Relaxed surfaces of ZrWC2 (R-3m)

Miller indices refer to the conventional cell with roughly a = 3.2 Å, c = 15.9 Å. A slab's termination, or an adsorbate's site, needn't be the most stable one. Unless it was free, the lattice is the bulk crystal's, which may come from another functional.

A (10-14) slab (8 C, 4 W and 4 Zr atoms), relaxed in RPBE:
16
Lattice="3.2067 0 0 0 6.4263 0 0 0 21.9163" pbc="T T F"
C 0 3.344 7.486
C 0 6.34 7.534
Zr 1.603 1.608 7.581
W 1.603 4.844 7.775
C 1.603 4.881 9.745
C 1.603 1.527 9.815
W 0 0.048 9.875
Zr 0 3.157 9.886
W 1.603 1.578 12.041
Zr 1.603 4.895 12.03
C 0 0.099 12.102
C 0 3.172 12.171
W 0 3.208 14.142
Zr 0 0.018 14.335
C 1.603 1.712 14.382
C 1.603 4.708 14.43

A (10-14) slab with CO added as an adsorbate (17 C, 1 O, 8 W and 8 Zr atoms), relaxed in RPBE with the first 16 atoms held:
34
Lattice="6.4133 0 0 0 6.4263 0 0 0 21.9163" pbc="T T F"
C 0 3.344 6.236
C 3.207 3.344 6.236
Zr 1.603 1.608 6.331
Zr 4.81 1.608 6.331
C 0 6.34 6.284
C 3.207 6.34 6.284
W 1.603 4.844 6.525
W 4.81 4.844 6.525
C 1.603 4.881 8.495
C 4.81 4.881 8.495
W 0 0.048 8.625
W 3.207 0.048 8.625
C 1.603 1.527 8.565
C 4.81 1.527 8.565
Zr 0 3.157 8.636
Zr 3.207 3.157 8.636
C 3.207 0.122 10.822
W 1.479 1.605 10.824
W 4.935 1.605 10.824
C 0 3.203 10.844
Zr 1.58 4.851 10.8
Zr 4.834 4.851 10.8
C 0 0.042 10.873
C 3.207 3.138 10.923
W 3.207 3.222 12.889
Zr 3.207 0.03 13.042
W 0 3.159 12.998
C 1.616 1.68 13.119
C 4.798 1.68 13.119
Zr 0.001 6.395 13.111
C 1.65 4.715 13.165
C 4.765 4.716 13.166
C 6.412 3.23 15.078
O 6.411 3.264 16.236

A (10-14) slab with CO added as an adsorbate (17 C, 1 O, 8 W and 8 Zr atoms), relaxed in RPBE with the first 16 atoms held:
34
Lattice="6.4133 0 0 0 6.4263 0 0 0 21.9163" pbc="T T F"
C 0 3.344 6.236
C 3.207 3.344 6.236
Zr 1.603 1.608 6.331
Zr 4.81 1.608 6.331
C 0 6.34 6.284
C 3.207 6.34 6.284
W 1.603 4.844 6.525
W 4.81 4.844 6.525
C 1.603 4.881 8.495
C 4.81 4.881 8.495
W 0 0.048 8.625
W 3.207 0.048 8.625
C 1.603 1.527 8.565
C 4.81 1.527 8.565
Zr 0 3.157 8.636
Zr 3.207 3.157 8.636
Zr 1.603 4.891 10.735
C 0.011 0.104 10.836
C 3.196 0.113 10.833
W 1.591 1.606 10.796
W 4.823 1.574 10.789
Zr 4.811 4.914 10.778
C 3.217 3.173 10.919
C 6.403 3.18 10.917
W 3.345 3.165 12.89
W 6.272 3.166 12.892
Zr 3.236 0.114 13.054
Zr 6.382 0.111 13.062
C 4.809 1.696 13.138
C 1.602 1.778 13.144
C 4.808 4.741 13.209
C 1.603 4.678 13.616
C 1.607 4.591 14.941
O 1.61 4.53 16.126

A (10-14) slab with CO added as an adsorbate (17 C, 1 O, 8 W and 8 Zr atoms), relaxed in RPBE with the first 16 atoms held:
34
Lattice="6.4133 0 0 0 6.4263 0 0 0 21.9163" pbc="T T F"
C 0 3.344 6.236
C 3.207 3.344 6.236
Zr 1.603 1.608 6.331
Zr 4.81 1.608 6.331
C 0 6.34 6.284
C 3.207 6.34 6.284
W 1.603 4.844 6.525
W 4.81 4.844 6.525
C 1.603 4.881 8.495
C 4.81 4.881 8.495
W 0 0.048 8.625
W 3.207 0.048 8.625
C 1.603 1.527 8.565
C 4.81 1.527 8.565
Zr 0 3.157 8.636
Zr 3.207 3.157 8.636
C 0.013 0.099 10.816
W 4.729 1.545 10.753
W 1.721 1.574 10.799
Zr 1.621 4.866 10.813
Zr 4.783 4.889 10.786
C 3.199 0.046 10.894
C 6.407 3.134 10.906
C 3.226 3.173 10.906
W 6.302 3.169 12.855
Zr 6.388 0.067 13.027
W 3.332 3.099 12.954
C 1.613 1.7 13.128
C 4.873 4.692 13.098
Zr 3.223 0.068 13.235
C 4.817 1.662 13.179
C 1.494 4.647 13.272
C 2.454 4.466 14.336
O 2.814 5.398 15.158

A (10-14) slab (16 C, 8 W and 8 Zr atoms), relaxed in RPBE with the first 16 atoms held:
32
Lattice="6.4133 0 0 0 6.4263 0 0 0 21.9163" pbc="T T F"
C 0 3.344 6.236
C 3.207 3.344 6.236
Zr 1.603 1.608 6.331
Zr 4.81 1.608 6.331
C 0 6.34 6.284
C 3.207 6.34 6.284
W 1.603 4.844 6.525
W 4.81 4.844 6.525
C 1.603 4.881 8.495
C 4.81 4.881 8.495
W 0 0.048 8.625
W 3.207 0.048 8.625
C 1.603 1.527 8.565
C 4.81 1.527 8.565
Zr 0 3.157 8.636
Zr 3.207 3.157 8.636
C 3.207 0.119 10.841
W 1.526 1.571 10.786
W 4.887 1.571 10.786
Zr 1.599 4.89 10.782
Zr 4.815 4.89 10.782
C 0 0.059 10.857
C 3.207 3.148 10.927
C 0 3.188 10.916
W 0 3.195 12.893
W 3.207 3.214 12.889
Zr 3.207 0.034 13.064
C 1.597 1.706 13.131
C 4.817 1.706 13.131
Zr 0.001 6.417 13.101
C 1.611 4.702 13.176
C 4.803 4.703 13.176
